Relaxed structures from a DFT study of the aqueous cleavage of the Ge-O bond of Ge(OH)3-OGeH3 (a cluster model of GeO2) by HF2⁻; 3 further explicit waters

They can include metastable forms and fragments. Learned potentials proposed many of the starting structures.

The reactants' complex (2 F, 2 Ge, 13 H and 7 O atoms, charge -1, singlet), relaxed in B3LYP-D4 in a continuum of water:
24
pbc="F F F"
O 0.608 0.664 1.436
Ge 0.208 -1.022 1.06
O 1.254 -1.76 -0.159
O 0.492 -1.845 2.608
O -1.468 -1.164 0.5
Ge -3.017 -0.827 1.426
F 2.183 1.561 -2.032
F 1.229 -0.472 -2.491
O -0.159 2.23 -0.623
O 3.256 1.292 0.538
O -1.407 0.126 -1.994
H 0.277 1.28 0.721
H 1.232 -1.287 -1.031
H 0.393 -2.809 2.542
H -3.996 -0.381 0.335
H -2.711 0.275 2.45
H -3.423 -2.151 2.089
H 1.74 0.584 -2.271
H -0.722 1.588 -1.118
H 0.686 2.206 -1.115
H 2.421 1.047 0.988
H 2.978 1.406 -0.392
H -1.542 -0.395 -1.173
H -0.512 -0.144 -2.294

The products' complex (2 F, 2 Ge, 13 H and 7 O atoms, charge -1, singlet), relaxed in B3LYP-D4 in a continuum of water:
24
pbc="F F F"
O -1.548 1.344 -0.68
Ge -1.475 -0.4 -1.134
O 0.074 -1.307 -0.977
O -2.949 -1.237 -1.716
O -0.287 -0.199 2.675
Ge 1.019 -1.44 2.965
F -0.981 0.06 -2.882
F -1.953 -0.838 0.613
O 0.462 1.988 1.183
O 2.15 0.561 -0.518
O 1.303 1.66 -2.979
H -1.377 1.892 -1.463
H 0.09 -1.799 -0.14
H -2.996 -1.185 -2.684
H 0.568 -2.323 4.141
H 1.192 -2.261 1.677
H 2.264 -0.614 3.311
H 1.691 1.361 -2.126
H 0.268 1.262 1.824
H 1.522 -0.173 -0.686
H 1.66 1.124 0.128
H -0.923 -0.491 1.986
H 0.486 1.129 -3.046
H -0.262 1.888 0.527

An intermediate (2 F, 2 Ge, 13 H and 7 O atoms, charge -1, singlet), relaxed in B3LYP-D4 in a continuum of water:
24
pbc="F F F"
O -2.335 0.349 -1.112
Ge -1.101 1.636 -1.03
O 0.244 1.642 -2.198
O -1.168 2.871 0.28
O -0.009 0.612 0.33
Ge -0.324 0.637 2.163
F -2.114 2.705 -2.142
F 0.93 -1.62 -0.398
O -1.636 -2.152 -0.14
O 2.376 -2.611 1.582
O 2.412 -0.048 -1.886
H 0.37 -0.275 0.021
H 1.013 1.064 -1.973
H -1.745 3.602 0.007
H 0.402 1.877 2.687
H -1.843 0.686 2.336
H 0.298 -0.678 2.643
H -2.055 -0.508 -0.708
H -0.657 -2.089 -0.271
H -1.937 -2.816 -0.777
H 1.992 -2.234 2.388
H 1.825 -2.235 0.851
H 1.948 -0.723 -1.33
H 3.114 0.305 -1.319

An intermediate (2 F, 2 Ge, 13 H and 7 O atoms, charge -1, singlet), relaxed in B3LYP-D4 in a continuum of water:
24
pbc="F F F"
O 1.093 1.361 -0.525
Ge 0.754 0.308 0.893
O 1.934 0.129 2.242
O -0.854 -0.521 1.015
O 1.501 -1.157 -0.005
Ge 2.249 -2.623 0.793
F -0.008 1.814 1.801
F 0.897 -1.464 -2.283
O -1.735 -0.934 -1.582
O -2.146 1.733 -2.042
O -2.174 2.925 0.494
H 0.752 2.254 -0.361
H 1.746 0.78 2.936
H -1.489 0.051 1.474
H 3.683 -2.253 1.195
H 1.376 -2.993 2
H 2.213 -3.693 -0.308
H -0.877 -1.161 -1.996
H 1.179 -1.322 -1.271
H -1.504 -0.85 -0.628
H -2.999 1.825 -2.491
H -2.02 0.756 -1.928
H -1.408 2.543 0.969
H -2.161 2.492 -0.39
